Relaxed structures from a DFT study of these cases:
- V (Im-3m)
- pseudomorphic V on Al(111)

They can include metastable forms and reference structures, such as a clean host or a free molecule. Learned potentials proposed many of the starting structures, and made any amorphous part.

Whole layers (Al8V, net moment 2.2 μB), relaxed in r2SCAN+rVV10 with the first 2 atoms held:
9
Lattice="2.821 0 0 1.4105 2.4431 0 0 0 38.1" pbc="T T F"
Al 1.41 0.814 2
Al 2.821 1.629 4.303
Al 2.821 0.001 6.602
Al 1.41 0.817 8.913
Al 2.821 1.633 11.216
Al 2.821 0.006 13.528
Al 1.411 0.82 15.821
Al 2.821 1.636 18.139
V 2.821 0.008 20.28

Whole layers (Al8V, net moment 2.4 μB), relaxed in r2SCAN+rVV10 with the first 2 atoms held:
9
Lattice="2.821 0 0 1.4105 2.4431 0 0 0 38.1" pbc="T T F"
Al 1.41 0.814 2
Al 2.821 1.629 4.303
Al 1.411 2.441 6.604
Al 1.411 0.811 8.913
Al 2.821 1.623 11.22
Al 1.411 2.436 13.525
Al 1.411 0.806 15.836
Al 2.821 1.619 18.126
V 1.41 0.803 20.265

Whole layers (Al8V, net moment 1.6 μB), relaxed in PBEsol with the first 2 atoms held:
9
Lattice="2.8386 0 0 1.4193 2.4583 0 0 0 38.337" pbc="T T F"
Al 1.419 0.819 2.012
Al 2.839 1.639 4.33
Al 2.839 0.001 6.643
Al 1.419 0.821 8.966
Al 2.839 1.641 11.285
Al 2.839 0.004 13.604
Al 1.419 0.825 15.925
Al 2.839 1.647 18.251
V 1.419 0.829 20.331

Whole layers (Al8V, net moment 1.7 μB), relaxed in rev-vdW-DF2 with the first 2 atoms held:
9
Lattice="2.8594 0 0 1.4297 2.4763 0 0 0 38.6185" pbc="T T F"
Al 1.43 0.826 2.027
Al 2.859 1.651 4.362
Al 0 0 6.687
Al 1.43 0.826 9.024
Al 2.859 1.651 11.358
Al 1.43 2.476 13.692
Al 1.43 0.824 16.025
Al 2.859 1.648 18.357
V 1.43 0.822 20.453

Whole layers (Al8V, net moment 2.1 μB), relaxed in RPBE with the first 2 atoms held:
9
Lattice="2.8748 0 0 1.4374 2.4897 0 0 0 38.8269" pbc="T T F"
Al 1.437 0.83 2.038
Al 2.875 1.66 4.385
Al 2.875 0.002 6.722
Al 1.437 0.833 9.069
Al 2.875 1.665 11.415
Al 2.875 0.007 13.76
Al 1.437 0.839 16.107
Al 2.875 1.671 18.446
V 1.437 0.842 20.584

Whole layers (Al8V2, net moment 2.1 μB), relaxed in r2SCAN+rVV10 with the first 2 atoms held:
10
Lattice="2.821 0 0 1.4105 2.4431 0 0 0 38.1" pbc="T T F"
Al 1.41 0.814 2
Al 2.821 1.629 4.303
Al 1.411 2.442 6.612
Al 1.41 0.815 8.93
Al 2.821 1.631 11.241
Al 2.821 0.003 13.55
Al 1.411 0.817 15.874
Al 2.821 1.616 18.175
V 1.41 0.831 20.322
V 2.821 2.07 22.252

Whole layers (Al8V2, net moment 1.5 μB), relaxed in r2SCAN+rVV10 with the first 2 atoms held:
10
Lattice="2.821 0 0 1.4105 2.4431 0 0 0 38.1" pbc="T T F"
Al 1.41 0.814 2
Al 2.821 1.629 4.303
Al 1.411 2.439 6.614
Al 1.411 0.805 8.931
Al 2.821 1.613 11.244
Al 1.411 2.427 13.553
Al 1.411 0.8 15.882
Al 2.821 1.61 18.18
V 1.411 0.825 20.342
V 2.821 0.805 22.217

Whole layers (Al8V2, net moment 0.5 μB), relaxed in PBEsol with the first 2 atoms held:
10
Lattice="2.8386 0 0 1.4193 2.4583 0 0 0 38.337" pbc="T T F"
Al 1.419 0.819 2.012
Al 2.839 1.639 4.33
Al 1.419 2.454 6.639
Al 1.419 0.813 8.96
Al 2.839 1.627 11.279
Al 1.42 2.455 13.59
Al 1.42 0.819 15.919
Al 2.839 1.635 18.221
V 1.42 0.855 20.368
V 2.837 0.844 22.173

Whole layers (Al8V2, net moment 0.6 μB), relaxed in rev-vdW-DF2 with the first 2 atoms held:
10
Lattice="2.8594 0 0 1.4297 2.4763 0 0 0 38.6185" pbc="T T F"
Al 1.43 0.826 2.027
Al 2.859 1.651 4.362
Al 1.43 2.472 6.684
Al 1.43 0.819 9.019
Al 2.859 1.64 11.354
Al 0 0 13.679
Al 1.43 0.831 16.022
Al 2.859 1.653 18.334
V 1.43 0.867 20.49
V 2.859 0.856 22.303

Whole layers (Al8V2, net moment 1.1 μB), relaxed in RPBE with the first 2 atoms held:
10
Lattice="2.8748 0 0 1.4374 2.4897 0 0 0 38.8269" pbc="T T F"
Al 1.437 0.83 2.038
Al 2.875 1.66 4.385
Al 1.438 2.486 6.728
Al 1.438 0.824 9.081
Al 2.875 1.648 11.433
Al 1.438 2.485 13.777
Al 1.438 0.832 16.141
Al 2.876 1.664 18.477
V 1.438 0.865 20.667
V 2.876 0.854 22.54

Whole layers (Al8V3, net moment 1.9 μB), relaxed in r2SCAN+rVV10 with the first 2 atoms held:
11
Lattice="2.821 0 0 1.4105 2.4431 0 0 0 38.1" pbc="T T F"
Al 1.41 0.814 2
Al 2.821 1.629 4.303
Al 1.411 2.441 6.611
Al 1.41 0.809 8.926
Al 2.821 1.619 11.237
Al 1.411 2.438 13.544
Al 1.411 0.824 15.868
Al 2.821 1.642 18.168
V 1.41 0.859 20.305
V 2.821 0.833 22.29
V 1.411 0.811 24.192

Whole layers (Al8V3, net moment 0.7 μB), relaxed in PBEsol with the first 2 atoms held:
11
Lattice="2.8386 0 0 1.4193 2.4583 0 0 0 38.337" pbc="T T F"
Al 1.419 0.819 2.012
Al 2.839 1.639 4.33
Al 1.419 2.457 6.645
Al 1.419 0.814 8.969
Al 2.838 1.633 11.293
Al 1.419 2.456 13.61
Al 1.419 0.824 15.943
Al 2.838 1.638 18.255
V 1.419 0.83 20.378
V 2.839 0.81 22.305
V 1.421 0.797 24.149

Whole layers (Al8V3, net moment 0.7 μB), relaxed in rev-vdW-DF2 with the first 2 atoms held:
11
Lattice="2.8594 0 0 1.4297 2.4763 0 0 0 38.6185" pbc="T T F"
Al 1.43 0.826 2.027
Al 2.859 1.651 4.362
Al 1.43 2.474 6.69
Al 1.43 0.819 9.031
Al 2.859 1.643 11.372
Al 1.43 2.475 13.704
Al 1.43 0.834 16.051
Al 2.859 1.655 18.374
V 1.43 0.842 20.505
V 2.859 0.822 22.444
V 1.43 0.809 24.3

Whole layers (Al8V3, net moment 1.2 μB), relaxed in RPBE with the first 2 atoms held:
11
Lattice="2.8748 0 0 1.4374 2.4897 0 0 0 38.8269" pbc="T T F"
Al 1.437 0.83 2.038
Al 2.875 1.66 4.385
Al 1.437 2.488 6.728
Al 1.437 0.825 9.081
Al 2.875 1.653 11.434
Al 1.437 2.488 13.779
Al 1.437 0.84 16.14
Al 2.875 1.669 18.479
V 1.437 0.854 20.644
V 2.875 0.835 22.644
V 1.437 0.822 24.553

Whole layers (Al8V), relaxed in r2SCAN+rVV10 with the first 2 atoms held:
9
Lattice="2.821 0 0 1.4105 2.4431 0 0 0 38.1" pbc="T T F"
Al 1.41 0.814 2
Al 2.821 1.629 4.303
Al 2.821 0.002 6.589
Al 1.41 0.818 8.89
Al 2.821 1.635 11.199
Al 2.821 0.008 13.471
Al 1.41 0.825 15.801
V 2.821 1.64 17.906
Al 2.821 0.011 20.082

Whole layers (Al8V), relaxed in r2SCAN+rVV10 with the first 2 atoms held:
9
Lattice="2.821 0 0 1.4105 2.4431 0 0 0 38.1" pbc="T T F"
Al 1.41 0.814 2
Al 2.821 1.629 4.303
Al 2.821 0.002 6.587
Al 1.41 0.818 8.887
Al 2.821 1.634 11.196
Al 2.821 0.007 13.467
Al 1.411 0.823 15.797
V 2.821 1.638 17.905
Al 1.41 0.824 20.082

Whole layers (Al8V), relaxed in PBEsol with the first 2 atoms held:
9
Lattice="2.8386 0 0 1.4193 2.4583 0 0 0 38.337" pbc="T T F"
Al 1.419 0.819 2.012
Al 2.839 1.639 4.33
Al 0 0 6.625
Al 1.419 0.82 8.937
Al 2.838 1.64 11.259
Al 2.838 0.001 13.536
Al 1.419 0.821 15.873
V 2.838 1.64 17.956
Al 2.838 0.001 20.102

Whole layers (Al8V), relaxed in rev-vdW-DF2 with the first 2 atoms held:
9
Lattice="2.8594 0 0 1.4297 2.4763 0 0 0 38.6185" pbc="T T F"
Al 1.43 0.826 2.027
Al 2.859 1.651 4.362
Al 1.43 2.474 6.669
Al 1.43 0.821 8.997
Al 2.859 1.644 11.336
Al 1.43 2.467 13.622
Al 1.43 0.814 15.969
V 2.859 1.638 18.058
Al 1.43 2.464 20.219

Whole layers (Al8V), relaxed in RPBE with the first 2 atoms held:
9
Lattice="2.8748 0 0 1.4374 2.4897 0 0 0 38.8269" pbc="T T F"
Al 1.437 0.83 2.038
Al 2.875 1.66 4.385
Al 1.437 2.489 6.707
Al 1.437 0.829 9.047
Al 2.875 1.659 11.398
Al 1.437 2.489 13.702
Al 1.437 0.829 16.063
V 2.875 1.658 18.185
Al 1.437 2.488 20.38
